Relaxed crystal structures

CeBN2 (R-3c), relaxed in r2SCAN:
{"group": "R-3c", "cell": {"a": 12.126, "c": 7.112}, "sites": [["Ce", "18e", 0.451, 0, 0.25], ["B", "18e", 0.1199, 0, 0.25], ["N", "18e", 0.2414, 0, 0.25], ["N", "18e", 0.8779, 0, 0.25]]}

BeB2N2 (P3m1), relaxed in r2SCAN:
{"group": "P3m1", "cell": {"a": 2.58, "c": 5.608}, "sites": [["Be", "1a", 0, 0, 0], ["N", "1a", 0, 0, 0.2839], ["B", "1b", "1/3", "2/3", 0.3805], ["B", "1b", "1/3", "2/3", 0.6898], ["N", "1c", "2/3", "1/3", 0.8183]]}

Na2BN (Imm2), relaxed in r2SCAN:
{"group": "Imm2", "cell": {"a": 4.182, "b": 6.409, "c": 5.447}, "sites": [["Na", "4d", 0, 0.2411, 0.52], ["B", "2a", 0, 0, 0.1047], ["N", "2a", 0, 0, 0.8692]]}

SiB38N37 (P3), relaxed in r2SCAN:
{"group": "P3", "cell": {"a": 10.915, "c": 7.995}, "sites": [["Si", "1a", 0, 0, 0.2052], ["N", "3d", 0.16, 0.8914, 0.0274], ["N", "3d", 0.8378, 0.1061, 0.028], ["N", "3d", 0.42, 0.0529, -0.0057], ["N", "3d", 0.5776, 0.9473, -0.0093], ["N", "3d", 0.3162, 0.7893, -0.0187], ["N", "3d", 0.6829, 0.2105, -0.0155], ["B", "3d", 0.1412, 0.1615, 0.0799], ["B", "3d", 0.7543, 0.7191, 0.0204], ["B", "3d", 0.3886, 0.3004, -0.0026], ["B", "3d", 0.2296, 0.406, -0.0046], ["B", "3d", 0.5431, 0.1933, -0.0135], ["B", "3d", 0.4378, 0.93, -0.0127], ["B", "1b", "1/3", "2/3", -0.0217], ["B", "1a", 0, 0, 0.5818], ["B", "3d", 0.1579, 0.8947, 0.5734], ["B", "3d", 0.842, 0.1053, 0.5734], ["B", "3d", 0.421, 0.0526, 0.5654], ["B", "3d", 0.579, 0.9474, 0.5656], ["B", "3d", 0.3158, 0.7895, 0.5636], ["B", "3d", 0.6842, 0.2105, 0.5638], ["N", "3d", 0.123, 0.1405, 0.5807], ["N", "3d", 0.7544, 0.7194, 0.5709], ["N", "3d", 0.3859, 0.2982, 0.5668], ["N", "3d", 0.228, 0.4035, 0.5666], ["N", "3d", 0.5438, 0.193, 0.5628], ["N", "3d", 0.4386, 0.9298, 0.5634], ["N", "1b", "1/3", "2/3", 0.5615]]}

B37N35 (P3m1), relaxed in r2SCAN:
{"group": "P3m1", "cell": {"a": 7.528, "c": 13.803}, "sites": [["B", "1a", 0, 0, 0.046], ["N", "1b", "1/3", "2/3", 0.9936], ["N", "1c", "2/3", "1/3", 1.0016], ["N", "6e", 0.3362, -0.0014, 0.0026], ["B", "3d", 0.12, 0.88, 0.0201], ["B", "3d", 0.4441, 0.5559, 0.996], ["B", "3d", 0.7781, 0.2219, 1.0037], ["B", "1a", 0, 0, 0.2565], ["B", "1b", "1/3", "2/3", 0.2554], ["B", "1c", "2/3", "1/3", 0.2553], ["B", "6e", 0.3336, 0.0001, 0.2556], ["N", "3d", 0.1112, 0.8888, 0.2561], ["N", "3d", 0.4444, 0.5556, 0.2554], ["N", "3d", 0.7778, 0.2222, 0.2554], ["N", "1a", 0, 0, 0.5048], ["N", "1b", "1/3", "2/3", 0.505], ["N", "1c", "2/3", "1/3", 0.505], ["N", "6e", 0.3333, 0, 0.505], ["B", "3d", 0.1111, 0.8889, 0.5051], ["B", "3d", 0.4444, 0.5556, 0.5051], ["B", "3d", 0.7778, 0.2222, 0.5051], ["B", "1a", 0, 0, 0.7541], ["B", "1b", "1/3", "2/3", 0.7544], ["B", "1c", "2/3", "1/3", 0.7547], ["B", "6e", 0.3333, 0, 0.7545], ["N", "3d", 0.1111, 0.8889, 0.7541], ["N", "3d", 0.4445, 0.5555, 0.7543], ["N", "3d", 0.7778, 0.2222, 0.7546]]}

B37N35 (Cm), relaxed in r2SCAN:
{"group": "Cm", "cell": {"a": 13.003, "b": 7.507, "c": 13.68, "beta": 96.06}, "sites": [["B", "2a", 0.035, 0, 0.082], ["N", "2a", 0.3585, 0, 0.9938], ["N", "2a", 0.6924, 0, 0.9985], ["N", "4b", 0.1938, 0.1662, 1.0041], ["N", "4b", 0.0257, 0.3343, 0.0041], ["N", "4b", 0.8595, 0.1682, 0.0041], ["B", "2a", 0.1467, 0, 0.03], ["B", "2a", 0.4698, 0, 0.9961], ["B", "2a", 0.8045, 0, 0.0033], ["B", "4b", 0.3033, 0.1665, 0.9961], ["B", "4b", 0.1371, 0.3327, 0.0033], ["B", "4b", 0.9705, 0.1762, 0.03], ["B", "2a", -0.0605, 0, 0.237], ["B", "2a", 0.2757, 0, 0.2479], ["B", "2a", 0.6093, 0, 0.2491], ["B", "4b", 0.1086, 0.1692, 0.237], ["B", "4b", -0.0577, 0.3334, 0.2479], ["B", "4b", 0.7758, 0.1665, 0.2491], ["N", "2a", 0.0502, 0, 0.2185], ["N", "2a", 0.3871, 0, 0.2503], ["N", "2a", 0.7203, 0, 0.2499], ["N", "4b", 0.2198, 0.1666, 0.247], ["N", "4b", 0.0534, 0.333, 0.247], ["N", "4b", 0.8868, 0.1664, 0.247], ["N", "2a", -0.0297, 0, 0.4988], ["N", "2a", 0.3036, 0, 0.4989], ["N", "2a", 0.637, 0, 0.4989], ["N", "4b", 0.1369, 0.1666, 0.4988], ["N", "4b", -0.0297, 0.3333, 0.4989], ["N", "4b", 0.8036, 0.1667, 0.4989], ["B", "2a", 0.0815, 0, 0.4994], ["B", "2a", 0.4148, 0, 0.4993], ["B", "2a", 0.7481, 0, 0.4992], ["B", "4b", 0.2481, 0.1667, 0.4992], ["B", "4b", 0.0814, 0.3334, 0.4992], ["B", "4b", 0.9148, 0.1667, 0.4992], ["B", "2a", -0.0017, 0, 0.7514], ["B", "2a", 0.3317, 0, 0.752], ["B", "2a", 0.6651, 0, 0.7522], ["B", "4b", 0.165, 0.1666, 0.752], ["B", "4b", -0.0017, 0.3333, 0.752], ["B", "4b", 0.8317, 0.1667, 0.752], ["N", "2a", 0.1094, 0, 0.7512], ["N", "2a", 0.4428, 0, 0.7517], ["N", "2a", 0.7761, 0, 0.7518], ["N", "4b", 0.2761, 0.1667, 0.7517], ["N", "4b", 0.1095, 0.3333, 0.7518], ["N", "4b", 0.9427, 0.1666, 0.7512]]}

B37N35 (Cm), relaxed in r2SCAN:
{"group": "Cm", "cell": {"a": 22.499, "b": 15.058, "c": 4.508, "beta": 117.26}, "sites": [["B", "2a", 0.0194, 0, 0.175], ["N", "2a", 0.1672, 0, 0.2409], ["N", "2a", 0.3302, 0, 0.2438], ["N", "2a", 0.4965, 0, 0.2453], ["N", "2a", 0.6641, 0, 0.2421], ["N", "2a", 0.8329, 0, 0.2351], ["N", "4b", 0.0901, 0.0845, -0.2654], ["N", "4b", 0.248, 0.0834, -0.2569], ["N", "4b", 0.4131, 0.0829, -0.2557], ["N", "4b", 0.5807, 0.0832, -0.2571], ["N", "4b", 0.7475, 0.0833, -0.2591], ["N", "4b", 0.9189, 0.0862, -0.2883], ["N", "4b", 0.0034, 0.1707, 0.2186], ["N", "4b", 0.166, 0.1675, 0.2435], ["N", "4b", 0.3301, 0.1663, 0.2426], ["N", "4b", 0.4975, 0.1651, 0.2418], ["N", "4b", 0.6643, 0.1665, 0.2415], ["N", "4b", 0.8303, 0.1674, 0.2363], ["N", "4b", 0.0831, 0.2501, -0.2649], ["N", "4b", 0.2472, 0.2501, -0.2575], ["N", "4b", 0.9146, 0.2513, -0.2635], ["B", "2a", 0.0718, 0, 0.5667], ["B", "2a", 0.2212, 0, -0.4234], ["B", "2a", 0.3854, 0, -0.4225], ["B", "2a", 0.5525, 0, -0.4231], ["B", "2a", 0.7198, 0, -0.4256], ["B", "2a", 0.8918, 0, -0.443], ["B", "4b", 0.1409, 0.0844, 0.0754], ["B", "4b", 0.3028, 0.0832, 0.0768], ["B", "4b", 0.4688, 0.0826, 0.0771], ["B", "4b", 0.6364, 0.0832, 0.0752], ["B", "4b", 0.8038, 0.0835, 0.0715], ["B", "4b", 0.9801, 0.0914, 0.0193], ["B", "4b", 0.059, 0.1671, -0.4425], ["B", "4b", 0.2204, 0.1669, -0.4229], ["B", "4b", 0.3858, 0.1659, -0.4253], ["B", "4b", 0.5537, 0.1663, -0.4271], ["B", "4b", 0.7197, 0.1666, -0.4249], ["B", "4b", 0.8873, 0.1685, -0.4384], ["B", "4b", 0.1377, 0.2502, 0.0725], ["B", "4b", 0.3025, 0.2495, 0.0742], ["B", "4b", 0.9714, 0.2527, 0.067]]}

B37N35 (Cm), relaxed in r2SCAN:
{"group": "Cm", "cell": {"a": 26.063, "b": 15.046, "c": 3.711, "beta": 112.58}, "sites": [["B", "2a", 0.9902, 0, -0.175], ["N", "2a", 0.17, 0, 0.0417], ["N", "2a", 0.3382, 0, 0.0847], ["N", "2a", 0.505, 0, 0.0848], ["N", "2a", 0.6711, 0, 0.0757], ["N", "2a", 0.8363, 0, 0.0505], ["N", "4b", 0.0843, 0.0844, -0.0291], ["N", "4b", 0.2546, 0.0834, 0.076], ["N", "4b", 0.4215, 0.083, 0.0843], ["N", "4b", 0.5878, 0.0833, 0.0761], ["N", "4b", 0.7542, 0.0833, 0.0726], ["N", "4b", 0.9159, 0.086, 0.0085], ["N", "4b", 0.9997, 0.1705, -0.0011], ["N", "4b", 0.1708, 0.1672, 0.0591], ["N", "4b", 0.3378, 0.1663, 0.0807], ["N", "4b", 0.5041, 0.1654, 0.0706], ["N", "4b", 0.6708, 0.1666, 0.0711], ["N", "4b", 0.8366, 0.1674, 0.0675], ["N", "4b", 0.0859, 0.2499, 0.0426], ["N", "4b", 0.2544, 0.25, 0.0773], ["N", "4b", 0.9198, 0.2512, 0.0599], ["B", "2a", 0.0557, 0, -0.1077], ["B", "2a", 0.2265, 0, 0.0663], ["B", "2a", 0.3937, 0, 0.0854], ["B", "2a", 0.5602, 0, 0.0797], ["B", "2a", 0.7264, 0, 0.0728], ["B", "2a", 0.8898, 0, 0.0159], ["B", "4b", 0.142, 0.084, 0.0283], ["B", "4b", 0.3103, 0.0832, 0.0814], ["B", "4b", 0.4769, 0.0827, 0.0814], ["B", "4b", 0.6432, 0.0833, 0.0736], ["B", "4b", 0.8091, 0.0836, 0.063], ["B", "4b", 0.9666, 0.0912, -0.0633], ["B", "4b", 0.0558, 0.1669, -0.0038], ["B", "4b", 0.2267, 0.1668, 0.0721], ["B", "4b", 0.3931, 0.1659, 0.0764], ["B", "4b", 0.5593, 0.1665, 0.0633], ["B", "4b", 0.7265, 0.1667, 0.0738], ["B", "4b", 0.8907, 0.1685, 0.0489], ["B", "4b", 0.1424, 0.25, 0.0568], ["B", "4b", 0.3097, 0.2494, 0.0761], ["B", "4b", 0.9749, 0.2524, 0.048]]}

B37N35 (Pm), relaxed in r2SCAN:
{"group": "Pm", "cell": {"a": 11.212, "b": 7.531, "c": 8.013, "beta": 92.35}, "sites": [["B", "1a", 0.05, 0, 0.97], ["N", "2c", 0.0121, 0.3373, 0.9908], ["B", "1a", 0.0947, 0, 0.164], ["B", "2c", 0.0717, 0.3328, 0.1584], ["N", "2c", 0.1052, 0.1689, 0.2477], ["N", "1b", 0.0964, 0.5, 0.2443], ["B", "2c", 0.1542, 0.1684, 0.4162], ["B", "1b", 0.1514, 0.5, 0.4131], ["N", "1a", 0.1809, 0, 0.4981], ["N", "2c", 0.1791, 0.3349, 0.4992], ["B", "1a", 0.2359, 0, 0.6638], ["B", "2c", 0.235, 0.3342, 0.6647], ["N", "1b", 0.263, 0.5, 0.7479], ["N", "2c", 0.2633, 0.1669, 0.7468], ["B", "1b", 0.3192, 0.5, 0.913], ["B", "2c", 0.3198, 0.1669, 0.9123], ["N", "1a", 0.3482, 0, -0.0055], ["N", "2c", 0.3471, 0.3333, -0.0046], ["B", "1a", 0.4035, 0, 0.1607], ["B", "2c", 0.4027, 0.3333, 0.1613], ["N", "1b", 0.4297, 0.5, 0.2442], ["N", "2c", 0.4305, 0.1666, 0.2437], ["B", "1b", 0.4851, 0.5, 0.4102], ["B", "2c", 0.4856, 0.1667, 0.4099], ["N", "1a", 0.5131, 0, 0.4926], ["N", "2c", 0.5126, 0.3333, 0.4929], ["B", "1a", 0.5685, 0, 0.6586], ["B", "2c", 0.5681, 0.3333, 0.6588], ["N", "1b", 0.5953, 0.5, 0.7417], ["N", "2c", 0.5958, 0.1666, 0.7414], ["B", "1b", 0.6508, 0.5, 0.9076], ["B", "2c", 0.6513, 0.1666, 0.9073], ["N", "1a", 0.6789, 0, -0.0098], ["N", "2c", 0.6781, 0.3332, -0.0097], ["B", "1a", 0.7337, 0, 0.1566], ["B", "2c", 0.7332, 0.333, 0.1564], ["N", "1b", 0.7596, 0.5, 0.2388], ["N", "2c", 0.7609, 0.1665, 0.2398], ["B", "1b", 0.8133, 0.5, 0.4051], ["B", "2c", 0.8159, 0.1667, 0.4062], ["N", "1a", 0.845, 0, 0.4894], ["N", "2c", 0.8407, 0.3344, 0.4885], ["B", "1a", 0.905, 0, 0.6533], ["B", "2c", 0.8965, 0.3356, 0.6539], ["N", "2c", 0.9313, 0.1715, 0.7325], ["N", "1b", 0.9226, 0.5, 0.7415], ["B", "2c", 0.9977, 0.1806, 0.8903], ["B", "1b", 0.9792, 0.5, 0.9092]]}

B37N35 (P1), relaxed in r2SCAN:
{"group": "P1", "cell": {"a": 11.177, "b": 6.646, "c": 9.464, "alpha": 95.73, "beta": 88.04, "gamma": 75.13}, "sites": [["B", "1a", 0.0415, 0.9844, 0.0156], ["B", "1a", 0.9766, 0.1096, 0.1646], ["B", "1a", 0.0348, 0.7476, 0.9777], ["B", "1a", 0.0695, 0.1092, 0.8866], ["B", "1a", 0.9968, 0.4321, 0.0625], ["B", "1a", 0.9413, 0.7726, 0.2311], ["B", "1a", 0.9085, 0.4458, 0.3166], ["B", "1a", 0.8809, 0.1098, 0.4017], ["B", "1a", 0.8531, 0.778, 0.4818], ["B", "1a", 0.8255, 0.444, 0.5652], ["B", "1a", 0.7979, 0.1108, 0.6494], ["B", "1a", 0.7715, 0.7767, 0.7313], ["B", "1a", 0.7442, 0.4432, 0.8146], ["B", "1a", 0.7169, 0.1096, 0.898], ["B", "1a", 0.6898, 0.7759, 0.9806], ["B", "1a", 0.662, 0.4425, 0.0635], ["B", "1a", 0.6343, 0.1092, 0.1464], ["B", "1a", 0.6064, 0.7758, 0.229], ["B", "1a", 0.5783, 0.4424, 0.3118], ["B", "1a", 0.5505, 0.1091, 0.3946], ["B", "1a", 0.5227, 0.7757, 0.4773], ["B", "1a", 0.495, 0.4422, 0.5602], ["B", "1a", 0.4676, 0.1087, 0.6431], ["B", "1a", 0.4401, 0.7751, 0.726], ["B", "1a", 0.4126, 0.4416, 0.8089], ["B", "1a", 0.3854, 0.108, 0.8917], ["B", "1a", 0.3575, 0.7745, 0.9746], ["B", "1a", 0.3295, 0.4411, 0.0574], ["B", "1a", 0.302, 0.108, 0.14], ["B", "1a", 0.2735, 0.7744, 0.2232], ["B", "1a", 0.2456, 0.4412, 0.3059], ["B", "1a", 0.2175, 0.1083, 0.3876], ["B", "1a", 0.1899, 0.7743, 0.4718], ["B", "1a", 0.1614, 0.4417, 0.5547], ["B", "1a", 0.1361, 0.1069, 0.6347], ["B", "1a", 0.1102, 0.7737, 0.724], ["B", "1a", 0.0786, 0.439, 0.8028], ["N", "1a", 0.9874, 0.6518, 0.0905], ["N", "1a", 0.0446, 0.3317, 0.9171], ["N", "1a", 0.9581, 0.332, 0.1807], ["N", "1a", 0.072, 0.6562, 0.8327], ["N", "1a", 0.9316, 0.996, 0.2664], ["N", "1a", 0.1051, 0.9961, 0.7472], ["N", "1a", 0.8995, 0.6673, 0.3427], ["N", "1a", 0.8712, 0.333, 0.4268], ["N", "1a", 0.8428, -0.0002, 0.5113], ["N", "1a", 0.8164, 0.6661, 0.5924], ["N", "1a", 0.789, 0.3327, 0.676], ["N", "1a", 0.7621, -0.0013, 0.7597], ["N", "1a", 0.7351, 0.6651, 0.842], ["N", "1a", 0.7078, 0.3315, 0.9253], ["N", "1a", 0.6805, -0.0021, 0.0084], ["N", "1a", 0.6527, 0.6645, 0.0909], ["N", "1a", 0.6247, 0.3313, 0.1737], ["N", "1a", 0.5969, -0.0022, 0.2566], ["N", "1a", 0.5689, 0.6645, 0.3392], ["N", "1a", 0.541, 0.3312, 0.422], ["N", "1a", 0.5133, -0.0023, 0.5048], ["N", "1a", 0.4856, 0.6643, 0.5877], ["N", "1a", 0.4582, 0.3307, 0.6706], ["N", "1a", 0.4311, -0.003, 0.7535], ["N", "1a", 0.4034, 0.6635, 0.8365], ["N", "1a", 0.3759, 0.33, 0.9194], ["N", "1a", 0.3486, -0.0035, 0.0021], ["N", "1a", 0.3198, 0.6634, 0.0849], ["N", "1a", 0.2924, 0.3299, 0.1678], ["N", "1a", 0.2644, -0.0034, 0.2499], ["N", "1a", 0.2361, 0.6631, 0.3335], ["N", "1a", 0.2078, 0.3305, 0.4161], ["N", "1a", 0.1806, -0.0038, 0.4968], ["N", "1a", 0.1528, 0.6638, 0.5836], ["N", "1a", 0.1242, 0.3288, 0.6638]]}

B37N35 (Pm), relaxed in r2SCANh:
{"group": "Pm", "cell": {"a": 11.229, "b": 7.518, "c": 8.006, "beta": 92.54}, "sites": [["B", "1a", 0.05, 0, 0.97], ["N", "2c", 0.0124, 0.3374, 0.9906], ["B", "1a", 0.0949, 0, 0.1643], ["B", "2c", 0.0719, 0.3329, 0.1583], ["N", "2c", 0.1055, 0.169, 0.2476], ["N", "1b", 0.0967, 0.5, 0.2441], ["B", "2c", 0.1545, 0.1685, 0.4161], ["B", "1b", 0.1517, 0.5, 0.413], ["N", "1a", 0.1812, 0, 0.498], ["N", "2c", 0.1794, 0.3349, 0.4991], ["B", "1a", 0.2361, 0, 0.6637], ["B", "2c", 0.2352, 0.3342, 0.6646], ["N", "1b", 0.2632, 0.5, 0.7477], ["N", "2c", 0.2635, 0.1669, 0.7467], ["B", "1b", 0.3195, 0.5, 0.9129], ["B", "2c", 0.32, 0.1669, 0.9122], ["N", "1a", 0.3482, 0, -0.0055], ["N", "2c", 0.3473, 0.3333, -0.0048], ["B", "1a", 0.4036, 0, 0.1606], ["B", "2c", 0.4029, 0.3333, 0.1611], ["N", "1b", 0.4299, 0.5, 0.2441], ["N", "2c", 0.4307, 0.1666, 0.2436], ["B", "1b", 0.4853, 0.5, 0.41], ["B", "2c", 0.4858, 0.1667, 0.4097], ["N", "1a", 0.5133, 0, 0.4925], ["N", "2c", 0.5127, 0.3333, 0.4928], ["B", "1a", 0.5686, 0, 0.6584], ["B", "2c", 0.5683, 0.3333, 0.6587], ["N", "1b", 0.5954, 0.5, 0.7416], ["N", "2c", 0.5959, 0.1666, 0.7413], ["B", "1b", 0.6509, 0.5, 0.9076], ["B", "2c", 0.6513, 0.1666, 0.9073], ["N", "1a", 0.6789, 0, -0.0098], ["N", "2c", 0.6781, 0.3332, -0.0097], ["B", "1a", 0.7337, 0, 0.1566], ["B", "2c", 0.7331, 0.333, 0.1563], ["N", "1b", 0.7595, 0.5, 0.2387], ["N", "2c", 0.7608, 0.1665, 0.2398], ["B", "1b", 0.8133, 0.5, 0.4051], ["B", "2c", 0.8159, 0.1666, 0.4062], ["N", "1a", 0.845, 0, 0.4893], ["N", "2c", 0.8407, 0.3344, 0.4885], ["B", "1a", 0.905, 0, 0.6532], ["B", "2c", 0.8966, 0.3356, 0.6538], ["N", "2c", 0.9314, 0.1715, 0.7323], ["N", "1b", 0.9227, 0.5, 0.7414], ["B", "2c", 0.9978, 0.1809, 0.89], ["B", "1b", 0.9795, 0.5, 0.909]]}
